Relaxed surfaces of MgCoNi (Imma)

Miller indices refer to the conventional cell with roughly a = 4.8 Å, b = 4.8 Å, c = 6.8 Å. A slab's termination, or an adsorbate's site, needn't be the most stable one. Unless it was free, the lattice is the bulk crystal's, which may come from another functional.

A (010) slab (10 Co, 10 Mg and 10 Ni atoms, net moment 21.5 μB), relaxed in r2SCAN with the first 12 atoms held:
30
Lattice="4.9621 0 0 0 6.8561 0 0 0 24.7826" pbc="T T F"
Co 2.481 0 10.648
Co 0 3.428 10.648
Ni 1.241 1.714 11.81
Ni 3.722 1.714 11.81
Mg 2.481 4.29 11.81
Mg 0 5.994 11.81
Co 2.481 0 12.973
Co 0 3.428 12.973
Mg 0 0.862 14.135
Mg 2.481 2.566 14.135
Ni 1.241 5.142 14.135
Ni 3.722 5.142 14.135
Mg 2.481 4.185 7.201
Mg 0 6.099 7.201
Ni 1.241 1.714 7.314
Ni 3.722 1.714 7.314
Co 2.481 0.027 8.299
Co 0 3.401 8.299
Mg 0 0.87 9.523
Mg 2.481 2.558 9.523
Ni 1.241 5.142 9.469
Ni 3.722 5.142 9.469
Co 0 3.473 15.316
Co 2.481 6.812 15.316
Ni 1.241 1.714 16.413
Ni 3.722 1.714 16.413
Mg 2.481 4.211 16.562
Mg 0 6.073 16.562
Co 2.481 0.05 17.543
Co 0 3.378 17.543
